Computed properties of Ta4GaSi (I422)

Ta4GaSi was modelled from Zr4GaSi (I422; itself a constructed crystal) by replacing Zr by Ta.

How was it computed?
r2SCAN: meta-GGA DFT (our DFT code), gave the structure
PBEsol: plane-wave DFT (our DFT code), relaxed for itself

Computing times, on virtual CPUs of a shared AMD EPYC server
Method | k-points | One run
r2SCAN (our DFT code) | 8×8×8 | 50 s on 1 CPU
PBEsol (our DFT code) | 8×8×8 | 29 s on 1 CPU
MS2 (GPAW) | 8×8×8 | not given
HSE06 (our DFT code) | 7×7×7 | 74 s on 4 CPUs
HISS (our DFT code) | 7×7×7 | 62 s on 4 CPUs
One run is the wall time to compute the 6-atom cell from scratch, at fixed geometry with those k-points, plus any analysis of its bands, orbitals and charges, which differs between methods.

The plasma energy is the unscreened one, from the bands' slopes on the Fermi surface, which was sampled on a fine grid of its own, and not on the k-mesh. It is not the plasmon's energy, which is shifted by transitions between bands. Among metals that have been measured, Drude fits to optical data mostly come within 10% of such values for simple and noble metals. They are up to about 40% lower for transition metals and their compounds, and lower still for strongly correlated ones. The mean over directions is a root mean square, and can be far from the value in any one direction: here the values in the basal plane and along c differ by a factor of up to 2.0. Spin-orbit coupling can matter with Ta: in tests on metals with 5d elements, it lowered the plasma energy by 5% typically and 17% at most. The resistivity is only the part that phonons cause in a perfect, ordered crystal, by the Boltzmann equation with harmonic phonons and no thermal expansion. In tests, half of 74 compounds measured 1.1 to 2 times r2SCAN's value, or 1.2 to 2.1 times PBEsol's, in part from their defects. A quarter measured more, carbides often several times as much, and a few about a third less than was computed. Spin-orbit coupling is left out, and can matter with Ta: in tests with Ta, W, Re, Ir and Pt, leaving it out put the resistivity 4 to 36% low. The mean over directions is the inverse of the mean conductivity, and is near a polycrystal's value.

Where are the atoms?
data_Ta4GaSi
_symmetry_space_group_name_H-M 'I422'
_symmetry_Int_Tables_number 97
_cell_length_a 6.217
_cell_length_b 6.217
_cell_length_c 5.087
_cell_angle_alpha 90
_cell_angle_beta 90
_cell_angle_gamma 90
loop_
_atom_site_label
_atom_site_fract_x
_atom_site_fract_y
_atom_site_fract_z
Si1 0 0 0.5
Ga1 0 0 0
Ta1 0.3398 0.1602 0.25

What is known of its stability?
At 0 K, r2SCAN finds no imaginary vibration in a supercell of 48 atoms.

What does the calculation predict?
Property | Method and value
Formation energy (eV/atom) | r2SCAN gives −0.450, PBEsol gives −0.431
Volume per atom (Å³) | r2SCAN gives 16.39, PBEsol gives 16.16
Resistivity from phonons at 300 K (mean over directions), in μΩ cm | r2SCAN gives 40.8, PBEsol gives 39.4
Drude plasma energy (mean over directions), in eV | r2SCAN gives 3.67, PBEsol gives 3.70

It has no band gap in r2SCAN, and the states at the Fermi level are mainly Ta d. It has none in HSE06 or HISS either.